Relaxed structures from a DFT study of interstitial H in amorphous In-Ga-Zn oxide (In:Ga:Zn = 4:1:1)

They can include metastable forms and reference structures, such as a clean host or a free molecule. Learned potentials proposed many of the starting structures, and made any amorphous part.

A periodic cell (Ga12HIn48O102Zn12, charge +1), relaxed in r2SCAN:
175
Lattice="13.239 0 0 0 13.239 0 0 0 13.239" pbc="T T T"
O 6.922 5.519 0.246
O 10.678 11.024 0.334
O 11.014 5.086 0.469
Ga 12.045 6.538 0.508
O 5.837 8.132 0.585
O 1.693 1.949 0.69
O 3.452 9.989 0.675
In 0.739 3.857 0.804
O 9.008 7.673 0.839
O 6.798 11.524 0.8
O 3.924 13.218 0.765
O 11.727 8.274 0.885
In 3.709 7.904 1.027
Zn 8.628 1.936 1.102
In 5.233 4.445 1.088
O 0.48 5.964 1.052
O 8.921 13.226 1.17
In 4.743 11.41 1.256
In 13.008 0.915 1.4
H 9.628 7.402 1.534
In 0.1 9.512 1.517
O 6.896 2.678 1.775
O 3.654 5.835 1.758
In 7.175 7.021 1.883
O 4.319 2.782 2.116
O 8.903 5.313 2.127
In 2.858 0.995 2.234
O 12.553 2.856 2.173
Ga 7.71 12.249 2.239
O 1.526 8.27 2.303
In 10.686 11.64 2.3
O 1.181 12.961 2.383
In 10.819 4.302 2.502
O 11.569 0.158 2.709
O 9.461 2.631 2.815
O 6.122 5.427 2.909
Ga 5.802 1.722 2.956
O 12.388 10.623 2.968
O 8.886 11.071 3.027
O 1.258 4.454 3.117
O 11.743 6.114 3.063
O 4.13 8.232 3.082
Zn 3.041 3.722 3.225
In 0.732 6.472 3.202
O 4.893 11.004 3.245
In 7.748 4.056 3.344
O 7.293 8.457 3.412
O 6.876 0.037 3.532
O 4.433 0.563 3.642
In 4.332 6.232 3.863
In 10.783 1.552 4.088
O 2.217 2.051 4.061
In 0.244 12.41 4.139
In 2.424 8.914 4.186
In 0.199 3.04 4.268
In 5.515 9.203 4.321
O 6.632 2.498 4.53
Ga 11.275 7.13 4.51
Ga 5.515 12.187 4.495
O 11.279 3.646 4.604
O 13.02 7.792 4.598
In 8.485 9.707 4.574
O 10.423 8.795 4.677
O 3.95 4.366 4.779
O 2.331 6.814 4.785
O 1.216 10.464 4.792
O 12.735 1.156 4.886
O 8.265 5.137 5.071
In 12.443 9.73 5.067
O 9.623 0.294 5.23
Ga 3.284 0.803 5.151
O 6.67 10.803 5.227
O 5.361 7.276 5.397
O 3.78 9.662 5.636
O 12.079 11.694 5.587
O 1.793 13.007 5.568
In 7.833 1.153 5.674
Zn 5.374 3.419 5.659
O 4.372 12.589 5.934
Zn 2.774 3.532 6.246
In 9.916 4.597 6.214
O 10.758 6.578 6.214
Zn 2.589 11.179 6.241
In 6.99 6.259 6.338
O 4.061 2.021 6.383
O 0.856 3.101 6.382
O 9.124 10.57 6.453
Ga 2.121 6.466 6.622
O 7.917 8.135 6.601
In 10.425 12.207 6.704
In 0.531 0.934 6.794
O 8.793 2.706 6.811
O 0.387 5.868 6.927
Zn 4.51 8.362 7.01
In 9.907 8.605 7.013
O 6.061 4.379 7.123
O 12.079 8.969 7.127
O 6.933 13.145 7.081
Zn 7.201 11.055 7.162
O 3.01 5.04 7.348
Zn 12.309 7.075 7.47
O 11.388 3.86 7.565
Ga 13.194 4.212 7.603
O 2.676 7.881 7.64
In 4.941 0.557 7.67
O 11.967 0.676 7.73
O 1.508 11.274 7.891
O 8.681 5.333 8.006
O 5.715 6.932 8.044
O 5.716 9.747 8.003
In 10.409 2.119 8.12
O 9.58 0.143 8.334
O 1.966 1.029 8.29
In 7.502 3.576 8.477
In 13.062 10.293 8.531
O 11.028 11.025 8.532
In 4.641 5.201 8.605
In 7.072 8.306 8.771
O 6.241 1.757 8.944
O 9.174 8.388 9.084
O 4.211 12.567 9.122
O 7.687 11.241 9.168
In 7.75 0.217 9.306
O 0.51 3.928 9.318
O 11.62 6.775 9.292
Zn 1.941 2.576 9.443
In 2.03 12.539 9.519
In 11.382 12.928 9.532
O 8.915 2.454 9.654
In 9.697 6.034 9.674
In 2.527 7.968 9.726
In 5 10.747 9.659
O 0.507 8.679 9.79
O 3.568 3.526 9.881
In 9.489 10.333 9.945
O 6.215 4.463 9.982
O 3.54 6.245 10.15
O 13.134 11.877 10.144
O 3.215 9.817 10.187
O 11.39 1.62 10.515
Zn 5.289 2.692 10.483
Ga 12.277 7.927 10.576
O 10.726 4.432 10.657
O 6.342 8.041 10.784
O 1.372 1.426 10.954
In 12.763 4.646 10.994
Ga 9.989 2.804 11.135
O 10.311 12.005 11.1
Ga 3.228 4.774 11.235
O 11.174 9.275 11.185
O 7.582 0.087 11.393
O 8.531 6.096 11.372
In 6.355 6.013 11.486
O 2.486 12.191 11.518
Ga 12.918 1.562 11.62
O 4.73 1.356 11.695
O 5.442 11.076 11.673
Zn 5.731 13.011 11.826
O 12.705 6.652 11.878
O 8.489 10.047 12.009
O 1.6 4.774 12.08
In 2.462 10.205 12.125
In 12.234 11.418 12.052
O 4.697 4.768 12.313
In 2.847 0.817 12.356
O 2.594 7.988 12.354
In 6.51 9.428 12.38
O 12.685 3.157 12.484
In 8.779 12.145 12.595
Zn 1.408 6.635 12.678
O 12.555 0.166 12.781
O 9.171 2.958 12.762
O 0.485 10.287 12.916
In 10.108 9.087 13.006
In 8.978 5.064 13.165

A periodic cell (Ga12HIn48O102Zn12, charge +1), relaxed in HSE06:
175
Lattice="13.239 0 0 0 13.239 0 0 0 13.239" pbc="T T T"
O 6.934 5.533 0.25
O 10.705 11.03 0.326
O 11.003 5.1 0.485
Ga 12.059 6.529 0.468
O 5.873 8.193 0.605
O 1.675 1.958 0.707
O 3.468 10.002 0.668
O 6.651 11.879 0.748
In 0.727 3.844 0.814
O 9.02 7.692 0.837
O 3.799 13.191 0.784
O 11.732 8.259 0.853
In 3.753 7.93 1.035
O 8.969 0.005 1.148
Zn 8.648 1.96 1.099
In 5.228 4.491 1.096
O 0.468 5.941 1.06
In 4.685 11.438 1.302
In 13.011 0.917 1.431
H 9.652 7.388 1.502
In 0.071 9.506 1.52
O 6.907 2.677 1.792
O 3.68 5.874 1.767
In 7.194 7.048 1.879
O 4.323 2.829 2.115
O 8.906 5.319 2.131
In 2.834 1.038 2.237
O 12.55 2.861 2.186
Ga 7.687 12.356 2.199
O 1.474 8.282 2.345
In 10.67 11.663 2.282
O 1.169 12.992 2.435
In 10.821 4.316 2.514
O 11.547 0.17 2.707
O 9.47 2.654 2.818
O 6.136 5.463 2.899
O 8.834 11.1 2.93
Ga 5.785 1.764 2.969
O 12.35 10.62 2.953
O 1.245 4.471 3.144
O 11.733 6.114 3.087
O 4.108 8.254 3.094
Zn 3.035 3.743 3.24
In 0.701 6.481 3.213
O 4.965 11.01 3.247
In 7.744 4.077 3.34
O 7.295 8.472 3.418
O 6.897 0.067 3.579
O 4.429 0.584 3.605
In 4.333 6.25 3.859
In 10.788 1.566 4.081
O 2.225 2.069 4.08
In 2.403 8.903 4.205
In 0.244 12.409 4.165
In 0.19 3.053 4.268
In 5.514 9.202 4.322
O 6.628 2.525 4.533
Ga 11.249 7.14 4.513
In 8.492 9.764 4.51
Ga 5.562 12.186 4.506
O 11.275 3.644 4.604
O 12.991 7.793 4.621
O 10.393 8.8 4.654
O 3.963 4.39 4.778
O 2.317 6.814 4.787
O 1.191 10.457 4.789
O 12.74 1.167 4.873
Ga 3.293 0.795 5.136
O 8.244 5.131 5.084
In 12.415 9.733 5.053
O 9.639 0.327 5.241
O 6.678 10.779 5.236
O 5.361 7.282 5.387
In 7.836 1.164 5.644
O 3.772 9.667 5.626
O 12.053 11.692 5.564
O 1.793 13.018 5.588
Zn 5.365 3.424 5.675
O 4.389 12.601 5.894
Zn 2.771 3.52 6.235
In 9.897 4.603 6.22
O 10.725 6.583 6.206
Zn 2.56 11.169 6.242
In 6.965 6.252 6.338
O 4.059 2.004 6.387
O 0.843 3.118 6.376
O 9.132 10.57 6.407
Ga 2.121 6.445 6.62
O 7.895 8.098 6.654
In 10.417 12.211 6.698
In 0.514 0.967 6.778
O 8.777 2.707 6.8
O 0.389 5.878 6.971
Zn 4.516 8.376 7.011
In 9.868 8.61 7.001
O 6.941 13.148 7.027
O 6.062 4.375 7.141
O 12.034 8.979 7.113
Zn 7.219 11.045 7.168
O 3.019 5.025 7.342
Zn 12.281 7.083 7.448
O 11.379 3.853 7.546
In 4.98 0.531 7.633
Ga 13.181 4.215 7.609
O 2.68 7.87 7.614
O 11.957 0.696 7.718
O 1.494 11.215 7.903
O 8.688 5.3 8.028
O 5.692 6.918 8.043
In 10.389 2.117 8.08
O 5.723 9.748 8.059
O 9.586 0.152 8.331
O 1.871 1.025 8.319
In 7.496 3.559 8.481
In 13.033 10.278 8.522
O 11.035 11.05 8.514
In 4.633 5.191 8.614
In 7.066 8.277 8.766
O 6.262 1.709 8.938
O 4.144 12.537 9.011
O 9.154 8.438 9.073
O 7.745 11.275 9.144
In 7.77 0.202 9.321
O 0.505 3.92 9.317
O 11.583 6.792 9.275
Zn 1.925 2.563 9.476
In 1.996 12.524 9.485
In 11.395 12.943 9.515
O 8.947 2.474 9.638
In 9.725 5.963 9.675
In 2.5 7.951 9.672
In 4.937 10.777 9.663
O 0.488 8.661 9.765
O 3.574 3.484 9.918
In 9.505 10.341 9.931
O 6.193 4.416 9.974
O 3.464 6.215 10.121
O 13.125 11.877 10.134
O 3.241 9.735 10.232
Zn 5.276 2.594 10.482
O 11.404 1.582 10.563
O 10.785 4.404 10.644
Ga 12.265 7.908 10.566
O 6.394 7.941 10.777
O 1.386 1.421 11.006
In 12.803 4.621 11.008
Ga 10.016 2.797 11.127
O 10.366 11.976 11.083
Ga 3.241 4.758 11.242
O 11.164 9.247 11.184
O 7.677 0.099 11.401
O 8.556 6.002 11.359
In 6.399 5.934 11.471
O 2.491 12.142 11.461
O 5.511 11.041 11.626
O 4.789 1.252 11.731
Ga 12.93 1.546 11.661
O 12.727 6.631 11.856
In 12.272 11.43 12.049
O 1.618 4.753 12.095
O 8.485 10.078 12.056
In 2.458 10.175 12.134
Zn 5.896 12.966 12.07
In 2.878 0.754 12.326
O 4.706 4.794 12.32
In 6.513 9.367 12.295
O 2.603 7.979 12.44
O 12.692 3.154 12.496
In 8.882 12.169 12.575
O 9.184 2.965 12.746
Zn 1.438 6.603 12.704
O 12.577 0.153 12.82
O 0.49 10.288 12.932
In 10.116 9.102 13.002
In 8.98 5.045 13.184

A periodic cell (Ga12HIn48O102Zn12, charge +1), relaxed in r2SCAN:
175
Lattice="13.239 0 0 0 13.239 0 0 0 13.239" pbc="T T T"
O 6.988 5.334 0.242
O 10.623 10.958 0.335
O 11.116 5.029 0.408
O 4.016 9.915 0.397
O 1.663 1.982 0.632
O 9.093 7.366 0.563
O 5.91 7.923 0.692
O 3.87 0.016 0.776
In 0.653 3.907 0.761
O 11.805 8.334 0.844
O 6.775 11.485 0.947
Zn 8.574 1.97 1.016
O 0.412 6.06 1.045
In 5.261 4.46 1.132
Ga 11.817 6.553 1.061
In 3.772 7.822 1.065
O 8.86 0.03 1.196
In 13.016 0.861 1.325
In 0.212 9.458 1.444
In 4.711 11.537 1.405
O 6.859 2.633 1.78
O 3.596 5.774 1.946
In 7.447 6.976 1.867
O 4.307 2.813 2.13
O 12.542 2.791 2.126
O 8.944 5.206 2.142
In 2.836 1.126 2.22
O 1.727 8.356 2.28
In 10.777 11.477 2.32
Ga 7.763 12.265 2.328
In 10.784 4.142 2.413
O 1.228 13.015 2.374
O 11.595 0.065 2.641
O 9.417 2.527 2.799
O 6.19 5.458 2.891
O 11.685 6.048 2.89
O 12.583 10.635 2.898
Ga 5.769 1.716 2.975
O 1.208 4.441 3.057
In 0.994 6.493 3.117
O 4.236 8.217 3.121
O 8.959 11.122 3.12
Zn 3.052 3.869 3.176
In 7.736 4.014 3.333
O 4.827 10.991 3.343
O 7.427 8.466 3.389
O 6.87 0.009 3.628
O 4.408 0.55 3.603
In 4.494 6.256 3.945
In 10.797 1.456 3.991
O 2.24 2.129 4.085
In 0.292 12.399 4.109
In 0.192 3.018 4.226
In 2.553 8.955 4.219
Ga 11.304 7.151 4.286
O 10.596 8.857 4.292
In 5.651 9.194 4.287
O 13.086 7.714 4.416
O 6.606 2.501 4.533
O 11.276 3.567 4.518
In 8.659 9.63 4.591
Ga 5.552 12.141 4.581
O 12.739 1.125 4.848
O 3.979 4.397 4.779
O 2.427 6.843 4.812
O 1.284 10.451 4.828
In 12.516 9.687 4.938
Ga 3.292 0.819 5.121
O 8.22 5.071 5.087
O 9.629 0.305 5.216
O 6.734 10.759 5.268
O 5.556 7.324 5.477
O 12.07 11.647 5.503
O 1.804 13.026 5.547
In 7.831 1.152 5.636
Zn 5.377 3.432 5.678
O 3.887 9.693 5.665
O 10.803 6.424 5.896
O 4.366 12.598 5.944
H 9.315 7.259 5.967
In 9.948 4.478 6.078
Zn 2.761 3.535 6.189
O 0.831 3.129 6.344
O 8.616 7.885 6.295
Zn 2.65 11.214 6.254
O 4.06 2.03 6.368
In 7.087 6.205 6.472
O 9.138 10.609 6.454
Ga 2.139 6.466 6.631
In 10.468 12.261 6.647
In 0.519 0.95 6.758
O 8.793 2.675 6.82
O 0.404 5.914 7.024
Zn 4.586 8.405 7.011
O 12.145 8.997 6.973
O 6.914 13.182 7.047
O 6.018 4.378 7.172
Zn 12.179 7.053 7.191
Zn 7.216 11.123 7.2
O 3.01 5.02 7.343
O 11.387 3.839 7.517
In 10.065 9.024 7.511
Ga 13.195 4.218 7.596
O 2.758 7.884 7.606
In 4.948 0.593 7.658
O 11.945 0.579 7.682
O 8.65 5.316 7.918
O 1.54 11.312 7.888
In 10.42 2.102 8.129
O 5.829 6.921 8.111
O 5.749 9.737 8.078
O 9.572 0.116 8.338
O 1.926 1.079 8.26
In 13.084 10.323 8.441
In 7.471 3.573 8.496
O 10.933 10.848 8.546
In 4.601 5.214 8.651
O 6.217 1.775 8.971
O 11.223 7.238 8.965
O 4.143 12.627 9.082
In 6.815 8.319 9.213
O 8.849 8.593 9.186
O 7.591 11.392 9.197
O 0.467 3.899 9.311
In 7.763 0.31 9.377
Zn 1.928 2.601 9.443
In 1.975 12.607 9.526
In 11.318 12.872 9.527
O 8.896 2.453 9.649
In 9.655 5.995 9.592
In 2.449 8.006 9.654
O 0.445 8.714 9.68
In 4.983 10.865 9.671
O 3.509 3.575 9.967
O 6.153 4.468 10.017
O 3.434 6.283 10.131
O 13.069 11.85 10.098
O 3.28 9.768 10.206
In 9.274 10.425 10.151
O 11.363 1.613 10.436
Ga 12.16 7.992 10.425
Zn 5.238 2.724 10.502
O 10.743 4.442 10.53
O 1.347 1.348 10.893
In 12.766 4.63 11.021
Ga 9.994 2.834 11.12
O 6.11 8.039 11.099
O 10.256 12.036 11.134
O 8.445 6.029 11.219
O 11.116 9.317 11.216
Ga 3.152 4.861 11.294
O 7.624 0.184 11.478
O 12.71 6.662 11.536
O 2.53 12.17 11.492
Ga 12.886 1.503 11.558
In 6.319 5.982 11.61
O 5.559 11.192 11.618
O 4.702 1.399 11.724
Zn 5.757 13.096 11.842
In 12.187 11.311 12.037
O 1.522 4.829 12.125
O 8.354 10.074 12.124
In 2.57 10.189 12.143
In 2.817 0.81 12.343
O 12.654 3.086 12.434
O 4.585 4.927 12.416
O 2.509 8.014 12.541
Zn 1.136 6.776 12.595
O 12.537 0.101 12.714
O 9.223 3.028 12.749
In 6.292 9.521 12.667
In 8.733 12.141 12.688
O 0.588 10.377 12.914
In 10.017 8.976 13.048
In 9.076 5.217 13.106

A periodic cell (Ga12HIn48O102Zn12, charge +1), relaxed in HSE06:
175
Lattice="13.239 0 0 0 13.239 0 0 0 13.239" pbc="T T T"
O 6.956 5.443 0.257
O 10.632 10.968 0.341
O 11.084 5.06 0.421
O 8.991 7.445 0.503
O 1.676 1.97 0.636
O 3.62 10.004 0.638
In 0.68 3.882 0.75
O 3.868 -0.001 0.77
O 5.856 8.127 0.76
O 11.816 8.317 0.857
O 6.744 11.58 0.902
Zn 8.587 1.994 1.02
In 5.238 4.526 1.133
O 0.43 6.008 1.051
Ga 11.865 6.54 1.06
In 3.722 7.9 1.101
O 8.872 0.044 1.196
In 13.033 0.867 1.346
In 4.7 11.502 1.403
In 0.211 9.473 1.455
O 6.873 2.666 1.786
In 7.397 7.052 1.85
O 3.635 5.829 1.919
O 12.56 2.806 2.119
O 4.314 2.852 2.111
O 8.953 5.25 2.142
In 2.856 1.123 2.205
O 1.65 8.319 2.33
In 10.768 11.507 2.321
Ga 7.742 12.289 2.306
In 10.791 4.168 2.415
O 1.229 13.038 2.402
O 11.579 0.088 2.622
O 9.436 2.565 2.792
O 6.196 5.508 2.887
O 11.714 6.066 2.901
O 12.559 10.644 2.892
Ga 5.769 1.763 2.968
O 1.222 4.452 3.092
O 8.941 11.125 3.081
Zn 3.057 3.855 3.198
In 0.936 6.481 3.161
O 4.191 8.232 3.163
In 7.733 4.062 3.311
O 4.956 11.014 3.337
O 7.41 8.477 3.411
O 6.901 0.024 3.648
O 4.425 0.589 3.578
In 4.483 6.269 3.941
In 10.81 1.48 3.97
O 2.25 2.124 4.077
In 0.304 12.393 4.118
In 0.202 3.015 4.215
Ga 11.288 7.16 4.298
In 2.511 8.925 4.255
O 10.578 8.86 4.3
In 5.631 9.199 4.296
O 6.62 2.533 4.516
O 11.287 3.576 4.504
O 13.061 7.717 4.473
In 8.649 9.653 4.575
Ga 5.624 12.139 4.614
O 12.746 1.133 4.827
O 3.992 4.412 4.779
O 2.401 6.83 4.832
O 1.26 10.443 4.823
In 12.489 9.696 4.942
Ga 3.305 0.808 5.101
O 8.22 5.065 5.091
O 9.659 0.35 5.217
O 6.743 10.716 5.311
O 5.549 7.322 5.481
O 12.063 11.657 5.484
In 7.847 1.174 5.587
O 1.803 13.035 5.553
Zn 5.375 3.424 5.676
O 3.861 9.688 5.665
O 10.789 6.415 5.895
O 4.365 12.591 5.904
H 9.318 7.261 5.989
In 9.947 4.474 6.069
Zn 2.768 3.518 6.188
O 0.828 3.133 6.334
O 8.62 7.884 6.309
Zn 2.63 11.212 6.253
O 4.065 2.006 6.368
O 9.167 10.636 6.426
In 7.088 6.204 6.462
Ga 2.134 6.448 6.65
In 10.478 12.289 6.634
In 0.504 0.965 6.738
O 8.792 2.674 6.81
O 6.898 13.175 6.923
Zn 4.583 8.413 7.017
O 12.112 9.004 6.983
O 0.398 5.917 7.058
O 6.027 4.373 7.164
Zn 12.159 7.054 7.199
Zn 7.247 11.148 7.214
O 3.018 5.004 7.341
O 11.385 3.821 7.495
In 10.047 9.055 7.493
In 4.984 0.549 7.621
Ga 13.19 4.212 7.591
O 2.772 7.851 7.628
O 11.933 0.591 7.664
O 8.655 5.291 7.92
O 1.518 11.279 7.897
In 10.405 2.105 8.115
O 5.859 6.902 8.112
O 5.72 9.732 8.151
O 9.575 0.131 8.342
O 1.849 1.066 8.277
In 7.474 3.553 8.471
In 13.068 10.306 8.462
O 10.939 10.87 8.541
In 4.61 5.204 8.634
O 6.25 1.723 8.94
O 11.21 7.209 8.99
O 4.116 12.59 9.011
In 6.826 8.311 9.197
O 8.839 8.661 9.16
O 7.627 11.435 9.183
O 0.469 3.894 9.302
In 7.795 0.319 9.423
Zn 1.915 2.586 9.462
In 1.952 12.599 9.5
In 11.332 12.89 9.513
O 8.909 2.46 9.649
In 9.687 5.92 9.581
In 2.436 7.97 9.661
O 0.434 8.681 9.66
In 4.886 10.848 9.701
O 3.52 3.542 9.953
O 6.151 4.415 9.979
O 3.442 6.257 10.12
In 9.296 10.456 10.131
O 13.057 11.854 10.097
O 3.24 9.719 10.247
Ga 12.158 7.968 10.432
O 11.367 1.595 10.469
Zn 5.228 2.651 10.472
O 10.8 4.408 10.497
O 1.353 1.349 10.93
In 12.802 4.624 11.014
Ga 10.007 2.848 11.124
O 6.21 7.959 11.096
O 10.285 12.044 11.127
O 8.472 5.921 11.201
O 11.125 9.303 11.218
Ga 3.184 4.828 11.28
O 2.526 12.146 11.444
O 7.637 0.138 11.498
In 6.357 5.891 11.549
O 12.743 6.643 11.532
Ga 12.891 1.504 11.583
O 4.717 1.294 11.676
O 5.502 11.086 11.656
Zn 5.797 13.007 11.937
In 12.189 11.336 12.034
O 1.561 4.801 12.121
O 8.409 10.11 12.107
In 2.513 10.184 12.159
In 2.837 0.764 12.33
O 12.67 3.103 12.434
O 4.634 4.848 12.375
O 2.518 7.997 12.542
Zn 1.171 6.736 12.61
In 6.439 9.469 12.588
O 12.552 0.107 12.742
O 9.214 3.061 12.74
In 8.804 12.161 12.698
O 0.535 10.357 12.907
In 10.06 8.984 13.049
In 9.051 5.254 13.145

A periodic cell (Ga12HIn48O102Zn12, charge -1), relaxed in r2SCAN:
175
Lattice="13.239 0 0 0 13.239 0 0 0 13.239" pbc="T T T"
O 7.09 5.353 0.275
O 4.186 9.865 0.27
O 6.054 7.842 0.546
O 11.115 10.499 0.479
O 11.123 4.947 0.613
O 1.623 1.951 0.718
In 0.588 3.933 0.838
O 9.43 7.388 0.836
O 6.787 11.49 0.8
O 3.815 13.225 0.853
Ga 11.623 6.683 0.959
In 3.936 7.766 1.027
O 8.917 13.17 1.028
Zn 8.655 1.938 1.085
In 5.368 4.415 1.147
O 0.263 6.097 1.053
In 4.745 11.501 1.318
In 12.999 0.88 1.407
In 13.184 9.527 1.515
H 11.905 8.201 1.694
O 6.901 2.643 1.806
O 3.687 5.711 1.894
In 7.544 6.961 1.899
O 4.331 2.768 2.145
O 12.538 2.8 2.226
O 8.937 5.22 2.247
In 10.707 11.589 2.171
Ga 7.745 12.261 2.193
In 2.81 1.091 2.296
O 1.501 8.418 2.361
O 1.177 12.997 2.462
In 10.798 4.217 2.581
O 11.504 0.135 2.665
O 9.429 2.534 2.867
O 6.212 5.46 2.926
Ga 5.788 1.69 2.977
O 11.655 6.138 3.048
O 8.924 11.128 3.017
Zn 3.042 3.889 3.117
O 1.193 4.505 3.084
In 0.743 6.56 3.147
O 4.161 8.231 3.061
O 12.409 10.698 3.071
O 4.758 10.99 3.284
In 7.738 4.008 3.409
O 7.337 8.493 3.378
O 6.79 13.236 3.426
O 4.39 0.559 3.7
In 4.42 6.241 3.897
In 10.783 1.498 4.106
O 2.228 2.149 4.106
In 2.447 8.95 4.189
In 0.232 12.398 4.193
In 0.203 3.038 4.273
In 5.546 9.19 4.326
Ga 11.248 7.158 4.515
In 8.516 9.741 4.547
Ga 5.451 12.188 4.503
O 6.613 2.457 4.576
O 11.268 3.629 4.642
O 13.003 7.774 4.617
O 10.433 8.828 4.666
O 3.977 4.362 4.753
O 2.349 6.832 4.78
O 12.72 1.148 4.906
O 1.232 10.472 4.893
O 8.228 5.119 5.134
In 12.446 9.74 5.1
Ga 3.259 0.84 5.19
O 6.656 10.833 5.193
O 9.582 0.303 5.273
O 5.388 7.299 5.426
O 1.772 13.054 5.602
Zn 5.379 3.443 5.707
O 3.797 9.649 5.66
O 12.13 11.712 5.72
In 7.842 1.217 5.791
O 4.329 12.582 5.986
Zn 2.772 3.57 6.185
In 9.907 4.637 6.249
O 10.745 6.611 6.221
Zn 2.582 11.196 6.291
O 4.059 2.045 6.406
O 0.851 3.118 6.38
In 7.001 6.279 6.415
O 9.128 10.6 6.418
Ga 2.107 6.479 6.609
O 7.903 8.173 6.595
In 10.416 12.244 6.738
In 0.527 0.953 6.856
O 8.796 2.76 6.875
O 0.378 5.907 7.007
Zn 4.466 8.342 7.048
In 9.877 8.634 7.053
O 12.036 9.025 7.133
Zn 7.198 11.035 7.141
O 6.869 13.162 7.091
O 6.035 4.41 7.182
O 3.017 5.054 7.335
Zn 12.289 7.129 7.524
O 11.392 3.94 7.593
Ga 13.212 4.223 7.619
In 4.858 0.575 7.723
O 2.617 7.868 7.681
O 11.977 0.742 7.814
O 8.668 5.398 8.036
O 5.702 9.758 7.981
O 1.538 11.338 7.97
O 5.689 6.959 8.077
In 10.438 2.204 8.192
O 9.552 0.257 8.335
O 2.07 1.033 8.29
In 12.998 10.412 8.526
O 10.987 11.145 8.537
In 7.489 3.647 8.554
In 4.591 5.252 8.691
O 6.205 1.807 8.94
In 7.029 8.333 8.852
O 9.107 8.444 9.101
O 7.785 11.268 9.072
In 7.688 0.198 9.219
O 0.5 3.772 9.297
O 11.523 6.986 9.298
O 4.279 12.597 9.28
Zn 2.013 2.56 9.483
In 4.78 10.596 9.606
In 1.963 12.605 9.627
In 11.268 12.981 9.627
O 8.98 2.642 9.699
In 9.733 6.077 9.705
In 2.163 7.79 9.752
O 0.392 8.955 9.837
O 3.545 3.597 9.984
In 9.481 10.378 9.969
O 6.191 4.503 10.051
O 3.491 6.274 10.224
O 13.079 12.003 10.176
O 3.162 9.55 10.267
O 11.383 1.664 10.537
Zn 5.273 2.74 10.517
O 10.855 4.545 10.734
Ga 12.308 7.946 10.719
O 6.308 8.05 10.838
O 1.359 1.312 10.929
O 0.5 6.628 10.902
In 12.931 4.691 10.979
O 11.186 9.543 11.022
Ga 10.074 2.916 11.184
O 10.18 12.085 11.231
O 7.357 0.216 11.261
Zn 5.431 13.002 11.33
Ga 3.24 4.847 11.378
O 8.553 6.118 11.368
O 5.642 11.098 11.406
Ga 12.909 1.521 11.63
In 6.413 6.056 11.616
O 2.599 12.104 11.565
O 4.58 1.399 11.665
In 12.222 11.298 12.027
O 8.409 10.03 12.068
In 2.537 10.072 12.19
O 1.689 4.693 12.336
In 2.767 0.787 12.437
O 12.707 3.147 12.431
O 4.731 4.903 12.429
O 11.645 7.455 12.455
In 6.322 9.44 12.467
In 8.39 12.16 12.452
Zn 1.258 6.663 12.74
O 2.599 7.941 12.686
O 12.565 0.104 12.787
O 9.241 2.99 12.797
In 10.051 8.864 12.782
O 0.596 10.293 12.977
In 9.154 5.153 13.171
